Relaxed surfaces of SrZn2Sb2 (I4/mmm)

Miller indices refer to the conventional cell with roughly a = 4.4 Å, c = 13.5 Å. A slab's termination, or an adsorbate's site, needn't be the most stable one. Unless it was free, the lattice is the bulk crystal's, which may come from another functional.

A (001) slab (8 Sb, 4 Sr and 8 Zn atoms), relaxed in r2SCAN+rVV10:
20
Lattice="6.0018 0 0 0 6.0018 0 0 0 29.752" pbc="T T F"
Sr 0 0 8.645
Sb 3.001 0 9.606
Sb 0 3.001 9.606
Zn 1.588 1.588 11.296
Zn 4.413 1.588 11.296
Zn 1.588 4.413 11.296
Zn 4.413 4.413 11.296
Sb 0 0 12.848
Sb 3.001 3.001 13.146
Sr 3.001 0 14.876
Sr 0 3.001 14.876
Sb 0 0 16.606
Sb 3.001 3.001 16.904
Zn 1.413 1.413 18.456
Zn 4.589 1.413 18.456
Zn 1.413 4.589 18.456
Zn 4.589 4.589 18.456
Sb 3.001 0 20.146
Sb 0 3.001 20.146
Sr 3.001 3.001 21.107

A (001) slab (4 Sb, 2 Sr and 4 Zn atoms), relaxed in r2SCAN+rVV10 with the first 5 atoms held:
10
Lattice="4.2439 0 0 0 4.2439 0 0 0 27.873" pbc="T T F"
Sb 2.122 2.122 11.118
Sr 0 0 12.997
Sb 2.122 2.122 14.876
Zn 2.122 0 16.585
Zn 0 2.122 16.585
Sb 0 0 7.661
Zn 2.122 0 9.332
Zn 0 2.122 9.332
Sb 0 0 18.38
Sr 2.122 2.122 19.551

A (105) slab (24 Sb, 12 Sr and 24 Zn atoms), relaxed in r2SCAN+rVV10 with the first 26 atoms held:
60
Lattice="8.4878 0 0 -2.1219 12.8086 0 0 0 29.6657" pbc="T T F"
Sb 0 2.968 12.088
Sb 4.244 2.968 12.088
Sr 2.122 5.778 12.455
Sr 6.366 5.778 12.455
Sb 0 8.588 12.823
Sb 4.244 8.588 12.823
Zn 0 11.303 13.05
Zn 4.244 11.303 13.05
Zn 2.122 9.546 14.238
Zn 6.366 9.546 14.238
Sb 2.122 12.261 14.465
Sb 6.366 12.261 14.465
Sr 2.122 2.263 14.833
Sr 6.366 2.263 14.833
Sb 0 5.073 15.2
Sb 4.244 5.073 15.2
Zn 0 7.788 15.427
Zn 4.244 7.788 15.427
Zn 2.122 6.03 16.616
Zn 6.366 6.03 16.616
Sb 2.122 8.746 16.843
Sb 6.366 8.746 16.843
Sr 0 11.556 17.21
Sr 4.244 11.556 17.21
Sb 0 1.558 17.578
Sb 4.244 1.558 17.578
Sb 2.187 3.185 8.046
Sb 6.296 3.164 8.037
Sr 0.004 0.873 8.442
Zn 6.381 5.713 8.631
Zn 2.105 5.735 8.661
Zn -0.005 4.089 9.427
Zn 4.247 4.001 9.541
Sb -0.014 6.945 9.504
Sb 4.256 6.907 9.453
Sr 2.131 9.452 10.378
Sr 6.359 9.474 10.448
Sb 0.027 12.133 10.379
Sb 4.222 12.137 10.38
Zn 2.176 2.164 10.573
Zn 6.312 2.166 10.571
Zn 4.244 0.267 11.79
Zn 0.004 0.196 11.851
Zn -0.004 4.33 17.814
Zn 4.244 4.258 17.875
Zn 2.175 2.359 19.095
Zn 6.312 2.361 19.093
Sr 0.007 7.86 19.218
Sb 2.144 5.197 19.286
Sb 6.339 5.201 19.287
Sr 4.235 7.882 19.288
Zn 4.241 0.524 20.125
Zn 0.005 0.436 20.239
Sb 2.11 10.427 20.213
Sb 6.38 10.389 20.162
Zn -0.015 11.621 21.034
Zn 4.261 11.599 21.005
Sr -0.004 3.652 21.224
Sb 6.301 1.341 21.62
Sb 2.192 1.361 21.629

A (104) slab (16 Sb, 8 Sr and 16 Zn atoms), relaxed in r2SCAN+rVV10 with the first 15 atoms held:
40
Lattice="4.2439 0 0 0 22.2295 0 0 0 26.3599" pbc="T T F"
Sb 0 3.42 11.745
Zn 0 0.696 11.81
Sr 2.122 6.253 11.81
Zn 0 11.811 11.81
Sb 0 9.087 11.875
Sb 2.122 12.914 13.115
Zn 2.122 10.19 13.18
Sr 0 15.748 13.18
Sb 2.122 18.581 13.245
Zn 2.122 21.305 13.18
Sb 0 0.179 14.485
Sr 2.122 3.013 14.55
Zn 0 8.57 14.55
Zn 0 19.685 14.55
Sb 0 5.846 14.615
Sb 2.122 3.34 7.669
Zn 2.122 5.967 7.858
Sr 0 1.063 8.448
Sb 0 7.155 8.658
Zn 0 4.412 9.06
Sb 0 12.434 9.068
Zn 0 15.055 9.414
Sr 2.122 9.856 9.453
Sb 2.122 16.333 10.142
Zn 2.122 2.592 10.366
Zn 2.122 13.42 10.43
Sb 2.122 21.785 10.395
Sr 0 19.059 10.767
Sr 0 12.229 15.607
Sb 2.122 9.643 15.86
Zn 2.122 18.155 15.983
Zn 2.122 6.913 16.086
Sb 2.122 15.268 16.084
Zn 0 16.537 16.862
Sr 2.122 21.827 17.091
Zn 0 5.228 17.318
Sb 0 19.171 17.294
Sb 0 2.217 17.521
Zn 2.122 3.589 18.172
Sb 2.122 6.173 18.643
